Relaxed structures from a DFT study of S at the Σ5 (310)[001] symmetric tilt grain boundary in fcc Ag

They can include metastable forms and reference structures, such as a clean host or a free molecule. Learned potentials proposed many of the starting structures, and made any amorphous part.

A periodic cell (Ag159S), relaxed in r2SCAN with the first 24 atoms held:
160
Lattice="8.2101 6.4907 0 -8.2101 6.4907 0 0 0 26.7494" pbc="T T T"
Ag -1.026 2.141 0
Ag -3.079 4.255 0
Ag 1.026 4.256 0
Ag 5.131 4.255 0
Ag -5.131 8.632 0
Ag -1.026 8.632 0
Ag 3.079 8.632 0
Ag 1.026 10.746 0
Ag -7.184 6.846 1.324
Ag -3.079 6.845 1.324
Ag 1.026 6.845 1.324
Ag 5.131 6.845 1.324
Ag -5.131 4.858 1.803
Ag -1.026 4.858 1.803
Ag 3.079 4.858 1.803
Ag -1.026 11.349 1.803
Ag -5.131 4.858 24.947
Ag -1.026 4.858 24.947
Ag 3.079 4.858 24.947
Ag -1.026 11.349 24.947
Ag -7.184 6.846 25.425
Ag -3.079 6.845 25.425
Ag 1.026 6.845 25.425
Ag 5.131 6.845 25.425
Ag -3.081 2.904 2.423
Ag 1.024 2.905 2.424
Ag -3.082 9.397 2.421
Ag 1.028 9.398 2.422
Ag -1.026 0.99 3.127
Ag -5.134 7.484 3.118
Ag -1.027 7.486 3.12
Ag 3.079 7.483 3.117
Ag -3.083 5.475 3.781
Ag 1.022 5.474 3.781
Ag 5.127 5.477 3.783
Ag 1.03 11.968 3.784
Ag -1.031 3.548 4.406
Ag 3.076 3.552 4.409
Ag -1.027 10.046 4.4
Ag 3.077 10.041 4.408
Ag 1.029 1.603 5.05
Ag -3.084 8.09 5.04
Ag 1.025 8.091 5.037
Ag 5.122 8.093 5.05
Ag -5.135 6.135 5.718
Ag -1.031 6.131 5.709
Ag 3.072 6.139 5.711
Ag 7.182 6.14 5.709
Ag -3.085 4.184 6.365
Ag 1.022 4.184 6.363
Ag 5.123 4.178 6.363
Ag 1.022 10.668 6.363
Ag -1.029 2.239 6.999
Ag -5.135 8.721 7.008
Ag -1.031 8.717 6.984
Ag 3.072 8.724 7.006
Ag -7.193 6.776 7.649
Ag -3.084 6.774 7.647
Ag 1.018 6.777 7.645
Ag 5.129 6.777 7.649
Ag -5.138 4.817 8.313
Ag -1.029 4.821 8.317
Ag 3.071 4.818 8.308
Ag -1.032 11.323 8.27
Ag -3.074 2.873 8.957
Ag 1.01 2.87 8.955
Ag -3.096 9.345 8.95
Ag 1.027 9.347 8.961
Ag -1.033 0.944 9.601
Ag -5.144 7.427 9.597
Ag -1.03 7.418 9.579
Ag 3.082 7.429 9.597
Ag 1.018 5.442 10.248
Ag 5.108 5.433 10.217
Ag 1.034 11.925 10.224
Ag -3.082 5.448 10.252
Ag -1.033 3.53 10.939
Ag 3.037 3.517 10.907
S -1.037 10.035 10.878
Ag 3.111 10.014 10.916
Ag 1.001 1.536 11.57
Ag -3.119 8.034 11.59
Ag 1.06 8.025 11.595
Ag 5.142 8.029 11.573
Ag 3.093 6.049 12.067
Ag 7.172 5.967 12.063
Ag -5.159 6.058 12.068
Ag -1.03 6.086 12.054
Ag -1.031 2.182 13.348
Ag -1.028 8.895 13.271
Ag -3.047 4.349 13.438
Ag 0.984 4.352 13.446
Ag -5.154 8.751 13.351
Ag 3.098 8.752 13.355
Ag 5.038 4.409 13.649
Ag 1.122 10.908 13.662
Ag -5.068 6.222 14.716
Ag 3.024 6.222 14.715
Ag 7.183 6.195 14.716
Ag -1.031 6.265 14.682
Ag -3.058 8.216 15.141
Ag 1.001 8.213 15.135
Ag 1.024 1.675 15.183
Ag 5.131 8.17 15.186
Ag -1.027 3.645 15.739
Ag 3.049 3.63 15.792
Ag -1.029 10.123 15.794
Ag 3.104 10.122 15.794
Ag -3.05 5.547 16.502
Ag 0.997 5.549 16.499
Ag 5.113 5.541 16.497
Ag 1.044 12.032 16.498
Ag -1.027 1.054 17.166
Ag -5.118 7.546 17.165
Ag -1.028 7.547 17.172
Ag 3.063 7.546 17.165
Ag -3.07 2.965 17.779
Ag 1.02 2.966 17.779
Ag -3.081 9.459 17.782
Ag 1.029 9.458 17.781
Ag -5.12 4.905 18.419
Ag -1.025 4.9 18.422
Ag 3.066 4.905 18.419
Ag -1.026 11.398 18.417
Ag -7.179 6.852 19.09
Ag -3.077 6.858 19.1
Ag 1.024 6.858 19.099
Ag 5.127 6.851 19.088
Ag -1.026 2.306 19.748
Ag -5.135 8.803 19.747
Ag -1.025 8.807 19.744
Ag 3.081 8.802 19.746
Ag -3.074 4.249 20.378
Ag 1.024 4.248 20.38
Ag 5.127 4.248 20.377
Ag 1.03 10.739 20.378
Ag -5.13 6.193 21.028
Ag -1.025 6.197 21.031
Ag 3.077 6.192 21.027
Ag 7.184 6.192 21.025
Ag 1.028 1.648 21.7
Ag -3.078 8.143 21.702
Ag 1.027 8.143 21.703
Ag 5.133 8.139 21.699
Ag -1.026 3.591 22.339
Ag 3.075 3.592 22.34
Ag -1.027 10.083 22.338
Ag 3.082 10.083 22.338
Ag -3.076 5.51 22.963
Ag 1.026 5.509 22.963
Ag 5.132 5.508 22.962
Ag 1.028 11.999 22.961
Ag -1.026 1.016 23.631
Ag -5.131 7.508 23.631
Ag -1.027 7.51 23.633
Ag 3.079 7.507 23.629
Ag -3.077 2.917 24.323
Ag 1.027 2.918 24.323
Ag -3.08 9.41 24.323
Ag 1.029 9.41 24.323

A periodic cell (Ag159S), relaxed in r2SCAN with the first 24 atoms held:
160
Lattice="8.2101 6.4907 0 -8.2101 6.4907 0 0 0 26.7494" pbc="T T T"
Ag -1.026 2.141 0
Ag -3.079 4.255 0
Ag 1.026 4.256 0
Ag 5.131 4.255 0
Ag -5.131 8.632 0
Ag -1.026 8.632 0
Ag 3.079 8.632 0
Ag 1.026 10.746 0
Ag -7.184 6.846 1.324
Ag -3.079 6.845 1.324
Ag 1.026 6.845 1.324
Ag 5.131 6.845 1.324
Ag -5.131 4.858 1.803
Ag -1.026 4.858 1.803
Ag 3.079 4.858 1.803
Ag -1.026 11.349 1.803
Ag -5.131 4.858 24.947
Ag -1.026 4.858 24.947
Ag 3.079 4.858 24.947
Ag -1.026 11.349 24.947
Ag -7.184 6.846 25.425
Ag -3.079 6.845 25.425
Ag 1.026 6.845 25.425
Ag 5.131 6.845 25.425
Ag -3.083 2.911 2.421
Ag 1.022 2.911 2.422
Ag -3.083 9.4 2.422
Ag 1.023 9.401 2.42
Ag -1.029 1.003 3.117
Ag -5.133 7.494 3.118
Ag -1.028 7.494 3.119
Ag 3.076 7.496 3.112
Ag -3.082 5.489 3.781
Ag 1.022 5.49 3.78
Ag 5.128 5.49 3.779
Ag 1.024 11.979 3.78
Ag -1.03 3.566 4.41
Ag 3.074 3.568 4.404
Ag -1.029 10.06 4.404
Ag 3.075 10.058 4.405
Ag 1.02 1.62 5.04
Ag -3.084 8.113 5.043
Ag 1.022 8.111 5.04
Ag 5.125 8.112 5.037
Ag -5.137 6.156 5.712
Ag -1.034 6.159 5.715
Ag 3.072 6.161 5.71
Ag 7.183 6.159 5.713
Ag -3.089 4.207 6.362
Ag 1.015 4.211 6.358
Ag 5.124 4.211 6.354
Ag 1.022 10.697 6.362
Ag -1.036 2.26 7
Ag -5.143 8.755 6.989
Ag -1.032 8.758 6.995
Ag 3.069 8.755 6.998
Ag -7.193 6.802 7.645
Ag -3.089 6.806 7.643
Ag 1.015 6.809 7.644
Ag 5.125 6.813 7.633
Ag -5.144 4.851 8.321
Ag -1.036 4.854 8.315
Ag 3.057 4.859 8.304
Ag -1.027 11.35 8.308
Ag -3.089 2.904 8.949
Ag 0.999 2.9 8.941
Ag -3.101 9.4 8.937
Ag 1.027 9.395 8.96
Ag -1.028 0.977 9.598
Ag -5.158 7.467 9.566
Ag -1.029 7.47 9.573
Ag 3.062 7.484 9.587
Ag -3.09 5.456 10.235
Ag 1.006 5.481 10.245
Ag 5.106 5.48 10.195
Ag 1.013 11.966 10.267
Ag -1.025 3.577 10.937
Ag 3.024 3.552 10.898
Ag -1.037 10.037 10.878
Ag 3.064 10.063 10.961
Ag -3.111 8.087 11.494
Ag 5.13 8.119 11.536
Ag 1.008 1.607 11.596
Ag 1.003 8.128 11.612
Ag -5.124 6.147 12.05
Ag -1.056 6.14 12.046
Ag 3.055 6.115 12.023
Ag 7.155 6.112 12.05
Ag 1.033 4.349 13.335
Ag 1.167 10.782 13.336
Ag -1.051 2.269 13.369
Ag -3.097 4.363 13.406
Ag -1.112 8.734 13.359
Ag 3.125 8.663 13.37
Ag -5.104 8.752 13.366
S 5.712 4.521 13.623
Ag -1.032 6.14 14.692
Ag 3.09 6.1 14.689
Ag -5.159 6.157 14.703
Ag 7.294 6.217 14.739
Ag 1.015 8.118 15.12
Ag 1.042 1.672 15.172
Ag -3.102 8.072 15.235
Ag 5.142 8.143 15.212
Ag -1.019 3.584 15.809
Ag 3.062 3.56 15.846
Ag -1.001 10.056 15.844
Ag 3.054 10.071 15.779
Ag -3.088 5.461 16.489
Ag 1.034 5.485 16.485
Ag 5.145 5.505 16.526
Ag 1.053 11.991 16.546
Ag 3.076 7.484 17.14
Ag -1.006 1.018 17.192
Ag -5.131 7.487 17.19
Ag -1.016 7.48 17.157
Ag -3.086 2.918 17.797
Ag 1.029 2.928 17.818
Ag -3.072 9.412 17.803
Ag 1.033 9.4 17.772
Ag -5.121 4.856 18.438
Ag -1.026 4.866 18.421
Ag 3.089 4.871 18.432
Ag -1.015 11.358 18.44
Ag -7.171 6.82 19.126
Ag -3.069 6.812 19.1
Ag 1.029 6.809 19.093
Ag 5.137 6.822 19.1
Ag -1.018 8.762 19.749
Ag 3.073 8.756 19.74
Ag -1.025 2.281 19.762
Ag -5.124 8.769 19.764
Ag -3.073 4.213 20.388
Ag 1.033 4.223 20.393
Ag 5.139 4.218 20.39
Ag 1.034 10.701 20.383
Ag -5.121 6.165 21.038
Ag -1.022 6.165 21.031
Ag 3.085 6.165 21.033
Ag 7.188 6.168 21.036
Ag 1.027 1.63 21.716
Ag -3.07 8.119 21.704
Ag 1.03 8.113 21.701
Ag 5.132 8.115 21.703
Ag -1.023 3.574 22.347
Ag 3.082 3.575 22.348
Ag -1.019 10.063 22.339
Ag 3.083 10.061 22.34
Ag -3.073 5.493 22.969
Ag 1.03 5.495 22.969
Ag 5.136 5.493 22.968
Ag 1.031 11.985 22.967
Ag -1.026 1.007 23.634
Ag -5.128 7.498 23.633
Ag -1.024 7.497 23.632
Ag 3.079 7.496 23.634
Ag -3.076 2.913 24.326
Ag 1.029 2.913 24.33
Ag -3.073 9.403 24.326
Ag 1.028 9.404 24.324

A periodic cell (Ag159S), relaxed in r2SCAN with the first 24 atoms held:
160
Lattice="8.2101 6.4907 0 -8.2101 6.4907 0 0 0 26.7494" pbc="T T T"
Ag -1.026 2.141 0
Ag -3.079 4.255 0
Ag 1.026 4.256 0
Ag 5.131 4.255 0
Ag -5.131 8.632 0
Ag -1.026 8.632 0
Ag 3.079 8.632 0
Ag 1.026 10.746 0
Ag -7.184 6.846 1.324
Ag -3.079 6.845 1.324
Ag 1.026 6.845 1.324
Ag 5.131 6.845 1.324
Ag -5.131 4.858 1.803
Ag -1.026 4.858 1.803
Ag 3.079 4.858 1.803
Ag -1.026 11.349 1.803
Ag -5.131 4.858 24.947
Ag -1.026 4.858 24.947
Ag 3.079 4.858 24.947
Ag -1.026 11.349 24.947
Ag -7.184 6.846 25.425
Ag -3.079 6.845 25.425
Ag 1.026 6.845 25.425
Ag 5.131 6.845 25.425
Ag -3.085 2.91 2.422
Ag 1.024 2.91 2.424
Ag -3.081 9.403 2.429
Ag 1.029 9.405 2.43
Ag -1.029 1.005 3.119
Ag -5.131 7.499 3.122
Ag -1.026 7.501 3.114
Ag 3.076 7.498 3.121
Ag -3.081 5.492 3.779
Ag 1.024 5.494 3.779
Ag 5.125 5.497 3.788
Ag 1.028 11.986 3.785
Ag -1.029 3.57 4.402
Ag 3.076 3.577 4.411
Ag -1.027 10.066 4.412
Ag 3.075 10.065 4.416
Ag 1.027 1.635 5.05
Ag -3.079 8.115 5.053
Ag 1.019 8.118 5.053
Ag 5.125 8.128 5.051
Ag -5.137 6.166 5.717
Ag -1.031 6.158 5.711
Ag 3.076 6.17 5.717
Ag 7.181 6.175 5.709
Ag -3.08 4.222 6.369
Ag 1.018 4.223 6.369
Ag 5.132 4.221 6.373
Ag 1.015 10.711 6.371
Ag -1.027 2.282 6.999
Ag -5.128 8.769 7.005
Ag -1.034 8.761 6.99
Ag 3.067 8.77 7.007
Ag -7.19 6.83 7.647
Ag -3.096 6.805 7.648
Ag 5.129 6.832 7.646
Ag 1.027 6.809 7.656
Ag -5.143 4.87 8.325
Ag -1.032 4.872 8.33
Ag 3.082 4.872 8.324
Ag -1.032 11.38 8.314
Ag -3.076 2.935 8.963
Ag 1.014 2.931 8.96
Ag -3.092 9.418 8.959
Ag 1.037 9.43 8.959
Ag -1.03 1.013 9.586
Ag -5.149 7.5 9.585
Ag 3.093 7.501 9.591
S -0.966 7.681 9.691
Ag 5.135 5.501 10.244
Ag 1.012 11.992 10.249
Ag -3.111 5.475 10.257
Ag 1.048 5.467 10.266
Ag -1.032 3.594 10.961
Ag 3.087 3.591 10.956
Ag -1.036 10.114 10.994
Ag 3.066 10.084 10.956
Ag 1.017 1.65 11.57
Ag -3.113 8.147 11.607
Ag 5.131 8.143 11.572
Ag 1.057 8.157 11.631
Ag -5.143 6.161 12.049
Ag -1.035 6.193 12.004
Ag 3.088 6.161 12.051
Ag 7.175 6.165 12.053
Ag -3.067 4.382 13.295
Ag 1.005 4.379 13.273
Ag 5.126 4.358 13.342
Ag 1.022 10.844 13.341
Ag -1.032 2.235 13.386
Ag -5.156 8.742 13.39
Ag -1.039 8.748 13.415
Ag 3.102 8.75 13.391
Ag -5.139 6.118 14.696
Ag -1.031 6.122 14.656
Ag 3.084 6.125 14.697
Ag 7.183 6.122 14.703
Ag 1.019 1.626 15.183
Ag -3.094 8.109 15.176
Ag 1.031 8.116 15.165
Ag 5.135 8.117 15.184
Ag -1.026 3.579 15.812
Ag 3.069 3.576 15.813
Ag -1.034 10.066 15.835
Ag 3.082 10.066 15.817
Ag -3.074 5.482 16.49
Ag 1.019 5.488 16.49
Ag 5.129 5.479 16.499
Ag 1.024 11.967 16.499
Ag -1.028 7.471 17.142
Ag -1.029 0.992 17.163
Ag -5.138 7.479 17.157
Ag 3.076 7.481 17.155
Ag -3.077 2.916 17.791
Ag 1.025 2.916 17.789
Ag -3.083 9.398 17.784
Ag 1.025 9.399 17.782
Ag -5.132 4.861 18.428
Ag -1.026 4.864 18.428
Ag 3.074 4.861 18.426
Ag -1.028 11.352 18.436
Ag -7.184 6.812 19.096
Ag -3.081 6.812 19.094
Ag 1.026 6.812 19.095
Ag 5.129 6.813 19.096
Ag -1.026 2.271 19.748
Ag -5.133 8.762 19.744
Ag -1.029 8.757 19.738
Ag 3.076 8.762 19.744
Ag -3.078 4.215 20.382
Ag 1.024 4.214 20.384
Ag 5.129 4.212 20.381
Ag 1.026 10.702 20.38
Ag -5.133 6.164 21.03
Ag -1.027 6.165 21.029
Ag 3.079 6.165 21.029
Ag 7.183 6.166 21.031
Ag 1.027 1.626 21.7
Ag -3.079 8.117 21.701
Ag 1.025 8.115 21.7
Ag 5.129 8.116 21.7
Ag -1.027 3.571 22.342
Ag 3.077 3.571 22.339
Ag -1.026 10.06 22.339
Ag 3.078 10.062 22.339
Ag -3.077 5.494 22.964
Ag 1.027 5.493 22.964
Ag 5.133 5.492 22.965
Ag 1.026 11.983 22.963
Ag -1.026 1.005 23.63
Ag -5.132 7.495 23.628
Ag -1.028 7.496 23.63
Ag 3.078 7.496 23.63
Ag -3.079 2.911 24.325
Ag 1.027 2.911 24.324
Ag -3.079 9.403 24.325
Ag 1.026 9.403 24.325

A slab (Ag160S), relaxed in r2SCAN with the first 24 atoms held:
161
Lattice="8.2101 6.4907 0 -8.2101 6.4907 0 0 0 38.35" pbc="T T F"
Ag -5.134 4.865 18.027
Ag -1.029 4.865 18.027
Ag 3.076 4.865 18.027
Ag -1.029 11.356 18.027
Ag -7.186 6.85 18.503
Ag -3.081 6.85 18.503
Ag 1.024 6.85 18.503
Ag 5.129 6.85 18.503
Ag -1.029 2.144 19.806
Ag -3.081 4.26 19.82
Ag 1.024 4.26 19.82
Ag 5.129 4.26 19.82
Ag -5.134 8.636 19.806
Ag -1.029 8.635 19.806
Ag 3.076 8.635 19.806
Ag 1.024 10.751 19.82
Ag -7.186 6.856 21.146
Ag -3.081 6.855 21.146
Ag 1.024 6.855 21.146
Ag 5.129 6.855 21.146
Ag -5.134 4.872 21.617
Ag -1.029 4.872 21.617
Ag 3.076 4.873 21.617
Ag -1.029 11.363 21.617
Ag -1.028 2.323 6.477
Ag -5.132 8.813 6.476
Ag -1.028 8.814 6.475
Ag 3.077 8.815 6.475
Ag -3.08 4.223 7.046
Ag 1.025 4.222 7.047
Ag 5.13 4.222 7.046
Ag 1.024 10.713 7.045
Ag -5.133 6.146 7.59
Ag -1.027 6.146 7.59
Ag 3.077 6.146 7.591
Ag 7.182 6.146 7.592
Ag 1.025 1.563 8.224
Ag -3.08 8.054 8.225
Ag 1.024 8.055 8.224
Ag 5.128 8.054 8.224
Ag -1.028 3.587 8.948
Ag 3.077 3.587 8.948
Ag -1.028 10.077 8.948
Ag 3.077 10.078 8.947
Ag -3.08 5.535 9.582
Ag 1.025 5.536 9.583
Ag 5.13 5.535 9.583
Ag 1.025 12.026 9.582
Ag -1.028 0.981 10.212
Ag -5.133 7.471 10.212
Ag -1.028 7.471 10.212
Ag 3.077 7.471 10.212
Ag -3.08 2.912 10.864
Ag 1.025 2.912 10.865
Ag -3.079 9.402 10.864
Ag 1.025 9.403 10.864
Ag -5.132 4.863 11.519
Ag -1.026 4.862 11.52
Ag 3.078 4.862 11.52
Ag -1.027 11.354 11.52
Ag -7.184 6.813 12.172
Ag -3.079 6.813 12.171
Ag 1.026 6.813 12.173
Ag 5.13 6.813 12.171
Ag -1.026 2.269 12.819
Ag -5.131 8.759 12.819
Ag -1.026 8.76 12.819
Ag 3.079 8.76 12.82
Ag -3.079 4.212 13.466
Ag 1.027 4.212 13.466
Ag 5.131 4.212 13.466
Ag 1.026 10.704 13.466
Ag -5.131 6.165 14.114
Ag -1.026 6.165 14.113
Ag 3.08 6.165 14.114
Ag 7.183 6.165 14.114
Ag 1.025 1.626 14.773
Ag -3.079 8.117 14.772
Ag 1.026 8.116 14.775
Ag 5.13 8.115 14.772
Ag -1.028 3.575 15.419
Ag 3.076 3.574 15.419
Ag -1.028 10.065 15.42
Ag 3.077 10.065 15.419
Ag -3.081 5.497 16.045
Ag 1.025 5.496 16.046
Ag 5.13 5.496 16.046
Ag 1.024 11.988 16.045
Ag -1.028 1.011 16.704
Ag -5.133 7.5 16.703
Ag -1.028 7.499 16.703
Ag 3.077 7.501 16.706
Ag -3.081 2.916 17.394
Ag 1.024 2.915 17.394
Ag -3.082 9.405 17.393
Ag 1.025 9.407 17.394
Ag -3.078 2.923 22.244
Ag 1.024 2.924 22.245
Ag -3.087 9.414 22.242
Ag 1.022 9.412 22.242
Ag -1.028 1.015 22.932
Ag -5.135 7.504 22.937
Ag -1.029 7.509 22.935
Ag 3.076 7.512 22.932
Ag -3.081 5.5 23.602
Ag 1.026 5.503 23.607
Ag 5.131 5.499 23.601
Ag 1.023 11.992 23.604
Ag -1.025 3.578 24.23
Ag 3.075 3.576 24.232
Ag -1.026 10.068 24.226
Ag 3.076 10.069 24.223
Ag 1.024 1.63 24.867
Ag -3.083 8.121 24.861
Ag 1.024 8.128 24.872
Ag 5.13 8.12 24.86
Ag -5.134 6.169 25.534
Ag -1.031 6.178 25.523
Ag 3.08 6.176 25.522
Ag 7.181 6.169 25.537
Ag -3.084 4.217 26.179
Ag 1.02 4.224 26.189
Ag 5.129 4.218 26.181
Ag 1.023 10.709 26.184
Ag -1.036 2.263 26.824
Ag -5.132 8.754 26.824
Ag -1.046 8.772 26.829
Ag 3.092 8.772 26.83
Ag -7.19 6.8 27.479
Ag -3.084 6.814 27.475
Ag 1.021 6.832 27.455
Ag 5.127 6.815 27.472
Ag -5.126 4.877 28.146
Ag -1.045 4.865 28.123
Ag 3.087 4.865 28.124
Ag -1.041 11.367 28.145
Ag 1.02 2.905 28.747
Ag -3.058 2.94 28.796
Ag -3.11 9.43 28.797
Ag 1.023 9.462 28.764
Ag -1.024 0.988 29.411
Ag -5.144 7.479 29.412
Ag -1.024 7.488 29.394
Ag 3.066 7.488 29.393
Ag 1.02 5.507 29.952
Ag -3.052 5.462 30.128
Ag 5.096 5.464 30.125
Ag 1.022 11.994 30.148
Ag -1.093 3.487 30.814
Ag 3.137 3.485 30.815
Ag -1.047 10.061 30.753
Ag 3.089 10.061 30.752
Ag -3 8.05 31.321
Ag 5.044 8.051 31.32
Ag 1.022 8.188 31.282
Ag 1.021 1.629 31.421
Ag -5.108 6.22 31.877
Ag -0.931 6.176 31.9
Ag 2.974 6.176 31.9
Ag 7.152 6.219 31.876
S 1.026 4.249 32.265

A slab (Ag160S), relaxed in r2SCAN with the first 24 atoms held:
161
Lattice="8.2101 6.4907 0 -8.2101 6.4907 0 0 0 38.35" pbc="T T F"
Ag -5.134 4.865 18.027
Ag -1.029 4.865 18.027
Ag 3.076 4.865 18.027
Ag -1.029 11.356 18.027
Ag -7.186 6.85 18.503
Ag -3.081 6.85 18.503
Ag 1.024 6.85 18.503
Ag 5.129 6.85 18.503
Ag -1.029 2.144 19.806
Ag -3.081 4.26 19.82
Ag 1.024 4.26 19.82
Ag 5.129 4.26 19.82
Ag -5.134 8.636 19.806
Ag -1.029 8.635 19.806
Ag 3.076 8.635 19.806
Ag 1.024 10.751 19.82
Ag -7.186 6.856 21.146
Ag -3.081 6.855 21.146
Ag 1.024 6.855 21.146
Ag 5.129 6.855 21.146
Ag -5.134 4.872 21.617
Ag -1.029 4.872 21.617
Ag 3.076 4.873 21.617
Ag -1.029 11.363 21.617
S 3.074 4.553 5.58
Ag -5.135 8.699 6.443
Ag -1.064 2.296 6.474
Ag -0.999 8.787 6.475
Ag 3.074 8.895 6.464
Ag -3.063 4.25 7.047
Ag 0.966 4.237 6.95
Ag 5.182 4.237 6.95
Ag 1.001 10.739 7.049
Ag 3.073 6.215 7.524
Ag -5.137 6.155 7.596
Ag -1.028 6.166 7.612
Ag 7.176 6.166 7.614
Ag 1.017 1.57 8.239
Ag -3.08 8.06 8.238
Ag 1.035 8.088 8.246
Ag 5.113 8.089 8.247
Ag -0.992 3.603 8.918
Ag -1.071 10.092 8.919
Ag 3.074 3.569 8.956
Ag 3.074 10.095 8.95
Ag -3.076 5.53 9.594
Ag 1.038 5.529 9.557
Ag 5.111 5.529 9.556
Ag 1.014 12.02 9.595
Ag -1.041 0.989 10.218
Ag -5.136 7.471 10.203
Ag -1.021 7.479 10.217
Ag 3.074 7.457 10.175
Ag -3.074 2.926 10.862
Ag 1.019 2.921 10.862
Ag -3.08 9.412 10.861
Ag 1.014 9.416 10.863
Ag -5.134 4.869 11.519
Ag -1.021 4.869 11.519
Ag 3.075 4.871 11.513
Ag -1.037 11.361 11.519
Ag -7.188 6.821 12.164
Ag -3.082 6.822 12.167
Ag 1.029 6.82 12.168
Ag 5.121 6.819 12.166
Ag -1.03 2.275 12.816
Ag -5.135 8.764 12.814
Ag -1.029 8.767 12.816
Ag 3.075 8.764 12.793
Ag -3.08 4.219 13.47
Ag 1.026 4.217 13.465
Ag 5.125 4.217 13.464
Ag 1.023 10.71 13.468
Ag -5.134 6.168 14.109
Ag -1.027 6.171 14.109
Ag 3.077 6.171 14.108
Ag 7.18 6.17 14.108
Ag 1.022 1.627 14.771
Ag -3.08 8.118 14.769
Ag 1.027 8.121 14.767
Ag 5.127 8.121 14.767
Ag -1.028 3.576 15.418
Ag 3.075 3.578 15.417
Ag -1.031 10.068 15.418
Ag 3.076 10.063 15.413
Ag -3.082 5.499 16.047
Ag 1.022 5.498 16.044
Ag 5.129 5.499 16.045
Ag 1.024 11.989 16.047
Ag -1.03 1.011 16.703
Ag -5.134 7.502 16.7
Ag -1.028 7.504 16.704
Ag 3.076 7.501 16.701
Ag -3.082 2.916 17.393
Ag 1.024 2.915 17.394
Ag -3.083 9.407 17.394
Ag 1.023 9.408 17.393
Ag -3.083 2.924 22.244
Ag 1.022 2.924 22.244
Ag -3.082 9.415 22.244
Ag 1.022 9.415 22.244
Ag -1.03 1.019 22.933
Ag -5.134 7.51 22.931
Ag -1.029 7.51 22.932
Ag 3.075 7.51 22.931
Ag -3.08 5.504 23.604
Ag 1.024 5.503 23.604
Ag 5.129 5.502 23.604
Ag 1.024 11.994 23.603
Ag -1.028 3.581 24.227
Ag 3.078 3.581 24.227
Ag -1.027 10.071 24.228
Ag 3.078 10.072 24.228
Ag 1.025 1.635 24.864
Ag -3.081 8.125 24.864
Ag 1.024 8.124 24.864
Ag 5.129 8.125 24.863
Ag -5.134 6.178 25.532
Ag -1.029 6.178 25.531
Ag 3.076 6.178 25.53
Ag 7.181 6.177 25.532
Ag -3.083 4.225 26.186
Ag 1.022 4.225 26.186
Ag 5.127 4.225 26.186
Ag 1.022 10.716 26.185
Ag -1.031 2.279 26.823
Ag -5.137 8.769 26.825
Ag -1.031 8.77 26.824
Ag 3.074 8.77 26.823
Ag -7.19 6.821 27.478
Ag -3.085 6.822 27.477
Ag 1.02 6.822 27.477
Ag 5.125 6.822 27.477
Ag -5.138 4.887 28.14
Ag -1.033 4.888 28.14
Ag 3.073 4.888 28.139
Ag -1.033 11.378 28.14
Ag -3.085 2.951 28.769
Ag 1.019 2.95 28.769
Ag -3.085 9.441 28.77
Ag 1.02 9.442 28.77
Ag -1.033 1.002 29.397
Ag -5.138 7.492 29.398
Ag -1.033 7.494 29.397
Ag 3.072 7.495 29.397
Ag -3.086 5.47 30.125
Ag 1.019 5.47 30.124
Ag 5.125 5.469 30.125
Ag 1.02 11.96 30.126
Ag -1.034 3.562 30.76
Ag 3.071 3.561 30.76
Ag -1.034 10.052 30.763
Ag 3.072 10.052 30.763
Ag 1.02 1.635 31.3
Ag -3.086 8.126 31.301
Ag 1.02 8.128 31.301
Ag 5.125 8.127 31.3
Ag -5.138 6.229 31.874
Ag -1.033 6.231 31.871
Ag 3.072 6.229 31.87
Ag 7.178 6.23 31.872
